Relaxed structures: P-3m1 HfS2(0001) on P63/mmc MoSe2(0001)

7 cells of HfS2(0001) on 9 of MoSe2(0001), with [41-50] along [11-20]; the film is strained by +3.4% and +3.4% in the plane and −2.2% along its normal. The learned potential PET-MAD placed the film on the substrate, for up to three pairs of terminations. DFT then relaxed up to 6 Å on each side of the interface, with the rest of the substrate held and the rest of the film rigid, and the same atoms of each slab alone.

The interface (28 Hf, 36 Mo, 56 S and 72 Se atoms), relaxed in r2SCAN+rVV10:
192
Lattice="9.9299 0 0 -4.9649 8.5995 0 0 0 60.48" pbc="T T F"
Se 1.66 0.955 7.014
Se 4.97 0.955 7.014
Se 8.28 0.955 7.014
Se 0.005 3.822 7.014
Se 3.315 3.822 7.014
Se 6.625 3.822 7.014
Se -1.65 6.688 7.014
Se 1.66 6.688 7.014
Se 4.97 6.688 7.014
Mo 0.003 1.91 8.668
Mo 3.313 1.91 8.668
Mo 6.623 1.91 8.668
Mo -1.652 4.777 8.668
Mo 1.658 4.777 8.668
Mo 4.968 4.777 8.668
Mo -3.307 7.643 8.668
Mo 0.003 7.643 8.668
Mo 3.313 7.643 8.668
Se 1.657 0.954 10.317
Se 4.967 0.954 10.317
Se 8.277 0.954 10.317
Se 0.002 3.82 10.317
Se 3.312 3.82 10.317
Se 6.622 3.82 10.317
Se -1.653 6.687 10.317
Se 1.657 6.687 10.317
Se 4.967 6.687 10.317
Se 0 1.911 13.602
Se 3.31 1.911 13.602
Se 6.62 1.911 13.602
Se -1.655 4.777 13.602
Se 1.655 4.777 13.602
Se 4.965 4.777 13.602
Se -3.31 7.644 13.602
Se 0 7.644 13.602
Se 3.31 7.644 13.602
Mo 1.655 0.956 15.261
Mo 4.965 0.956 15.261
Mo 8.275 0.956 15.261
Mo 0 3.822 15.261
Mo 3.31 3.822 15.261
Mo 6.62 3.822 15.261
Mo -1.655 6.689 15.261
Mo 1.655 6.689 15.261
Mo 4.965 6.689 15.261
Se 0 1.911 16.921
Se 3.31 1.911 16.921
Se 6.62 1.911 16.921
Se -1.655 4.777 16.921
Se 1.655 4.777 16.921
Se 4.965 4.777 16.921
Se -3.31 7.644 16.921
Se 0 7.644 16.921
Se 3.31 7.644 16.921
Se 1.655 0.956 20.165
Se 4.965 0.956 20.165
Se 8.275 0.956 20.165
Se 0 3.822 20.165
Se 3.31 3.822 20.165
Se 6.62 3.822 20.165
Se -1.655 6.689 20.165
Se 1.655 6.689 20.165
Se 4.965 6.689 20.165
Mo 0 1.911 21.824
Mo 3.31 1.911 21.824
Mo 6.62 1.911 21.824
Mo -1.655 4.777 21.824
Mo 1.655 4.777 21.824
Mo 4.965 4.777 21.824
Mo -3.31 7.644 21.824
Mo 0 7.644 21.824
Mo 3.31 7.644 21.824
Se 1.655 0.956 23.484
Se 4.965 0.956 23.484
Se 8.275 0.956 23.484
Se 0 3.822 23.484
Se 3.31 3.822 23.484
Se 6.62 3.822 23.484
Se -1.655 6.689 23.484
Se 1.655 6.689 23.484
Se 4.965 6.689 23.484
Se 0.013 1.897 26.74
Se 3.317 1.907 26.74
Se 6.629 1.901 26.731
Se -1.639 4.767 26.739
Se 1.665 4.767 26.744
Se 4.976 4.773 26.739
Se -3.3 7.634 26.744
Se 0.005 7.633 26.74
Se 3.316 7.628 26.74
Mo 1.668 0.945 28.401
Mo 4.973 0.949 28.391
Mo 8.283 0.942 28.39
Mo 0.013 3.806 28.399
Mo 3.324 3.818 28.399
Mo 6.634 3.812 28.39
Mo -1.647 6.676 28.401
Mo 1.659 6.678 28.4
Mo 4.974 6.681 28.4
Se 6.63 1.901 30.035
Se 0.007 1.891 30.052
Se 3.324 1.91 30.053
Se -1.639 4.759 30.052
Se 1.665 4.767 30.061
Se 4.985 4.77 30.052
Se -3.3 7.634 30.061
Se 0.003 7.641 30.053
Se 3.31 7.633 30.053
S 3.109 0.642 33.434
S 0.269 3.111 33.429
S 3.814 4.331 33.43
S -2.574 5.566 33.434
S 0.985 6.792 33.428
S 4.532 8.025 33.433
S 6.655 1.878 33.454
Hf 5.236 0.237 34.82
Hf 8.785 1.467 34.819
Hf 2.398 2.697 34.809
Hf 5.944 3.926 34.821
Hf -0.437 5.154 34.809
Hf 3.107 6.38 34.81
Hf -3.275 7.61 34.817
S 0.981 1.061 36.198
S 4.52 2.287 36.197
S -1.853 3.52 36.197
S 1.689 4.744 36.193
S 5.232 5.972 36.198
S -1.146 7.198 36.198
S 2.401 8.424 36.197
S 3.109 0.649 39.216
S 6.655 1.877 39.216
S 0.272 3.106 39.216
S 3.818 4.334 39.216
S -2.565 5.563 39.216
S 0.981 6.791 39.216
S 4.528 8.02 39.216
Hf 5.237 0.24 40.595
Hf 8.783 1.469 40.595
Hf 2.4 2.697 40.595
Hf 5.946 3.926 40.595
Hf -0.437 5.154 40.595
Hf 3.109 6.383 40.595
Hf -3.275 7.611 40.595
S 0.98 1.059 41.973
S 4.527 2.288 41.973
S -1.857 3.516 41.973
S 1.69 4.745 41.973
S 5.236 5.973 41.973
S -1.147 7.202 41.973
S 2.399 8.43 41.973
S 3.109 0.649 44.974
S 6.655 1.877 44.974
S 0.272 3.106 44.974
S 3.818 4.334 44.974
S -2.565 5.563 44.974
S 0.981 6.791 44.974
S 4.528 8.02 44.974
Hf 5.237 0.24 46.352
Hf 8.783 1.469 46.352
Hf 2.4 2.697 46.352
Hf 5.946 3.926 46.352
Hf -0.437 5.154 46.352
Hf 3.109 6.383 46.352
Hf -3.275 7.611 46.352
S 0.98 1.059 47.731
S 4.527 2.288 47.731
S -1.857 3.516 47.731
S 1.69 4.745 47.731
S 5.236 5.973 47.731
S -1.147 7.202 47.731
S 2.399 8.43 47.731
S 3.115 0.646 50.741
S 6.661 1.875 50.741
S 0.277 3.103 50.741
S 3.824 4.332 50.741
S -2.56 5.56 50.741
S 0.987 6.789 50.741
S 4.533 8.017 50.741
Hf 5.247 0.233 52.116
Hf 8.793 1.462 52.116
Hf 2.41 2.69 52.116
Hf 5.956 3.919 52.116
Hf -0.427 5.147 52.116
Hf 3.119 6.376 52.116
Hf -3.264 7.604 52.116
S 0.988 1.059 53.492
S 4.534 2.287 53.492
S -1.849 3.516 53.492
S 1.697 4.744 53.492
S 5.243 5.973 53.492
S -1.14 7.201 53.492
S 2.406 8.43 53.492

The strained slab of P-3m1 HfS2(0001) alone (28 Hf and 56 S atoms), relaxed in r2SCAN+rVV10:
84
Lattice="9.9299 0 0 -4.9649 8.5995 0 0 0 33.6" pbc="T T F"
S 3.119 0.636 6.788
S 6.665 1.865 6.788
S 0.282 3.093 6.788
S 3.828 4.322 6.789
S -2.556 5.551 6.787
S 0.991 6.778 6.788
S 4.537 8.006 6.788
Hf 5.246 0.222 8.165
Hf 8.794 1.453 8.164
Hf 2.409 2.68 8.167
Hf 5.955 3.908 8.164
Hf -0.428 5.138 8.164
Hf 3.12 6.367 8.168
Hf -3.265 7.594 8.164
S 0.99 1.047 9.54
S 4.537 2.275 9.541
S -1.847 3.503 9.54
S 1.7 4.732 9.541
S 5.247 5.961 9.541
S -1.138 7.189 9.54
S 2.409 8.418 9.541
S 3.115 0.644 12.537
S 6.662 1.872 12.537
S 0.278 3.101 12.537
S 3.824 4.329 12.537
S -2.559 5.558 12.537
S 0.987 6.786 12.537
S 4.534 8.015 12.537
Hf 5.243 0.235 13.916
Hf 8.789 1.464 13.916
Hf 2.406 2.692 13.916
Hf 5.952 3.921 13.916
Hf -0.431 5.149 13.916
Hf 3.115 6.378 13.916
Hf -3.268 7.606 13.916
S 0.987 1.054 15.294
S 4.533 2.283 15.294
S -1.851 3.511 15.294
S 1.696 4.74 15.294
S 5.242 5.968 15.294
S -1.141 7.197 15.294
S 2.405 8.425 15.294
S 3.115 0.644 18.295
S 6.662 1.872 18.295
S 0.278 3.101 18.295
S 3.824 4.329 18.295
S -2.559 5.558 18.295
S 0.987 6.786 18.295
S 4.534 8.015 18.295
Hf 5.243 0.235 19.673
Hf 8.789 1.464 19.673
Hf 2.406 2.692 19.673
Hf 5.952 3.921 19.673
Hf -0.431 5.149 19.673
Hf 3.115 6.378 19.673
Hf -3.268 7.606 19.673
S 0.987 1.054 21.051
S 4.533 2.283 21.051
S -1.851 3.511 21.051
S 1.696 4.74 21.051
S 5.242 5.968 21.051
S -1.141 7.197 21.051
S 2.405 8.425 21.051
S 3.121 0.641 24.061
S 6.667 1.87 24.061
S 0.284 3.098 24.061
S 3.83 4.327 24.061
S -2.554 5.555 24.061
S 0.993 6.784 24.061
S 4.539 8.012 24.061
Hf 5.253 0.228 25.437
Hf 8.8 1.457 25.437
Hf 2.416 2.685 25.437
Hf 5.962 3.914 25.437
Hf -0.421 5.142 25.437
Hf 3.125 6.371 25.437
Hf -3.258 7.599 25.437
S 0.994 1.054 26.813
S 4.54 2.282 26.813
S -1.843 3.511 26.813
S 1.703 4.739 26.813
S 5.25 5.968 26.813
S -1.134 7.196 26.813
S 2.412 8.425 26.813
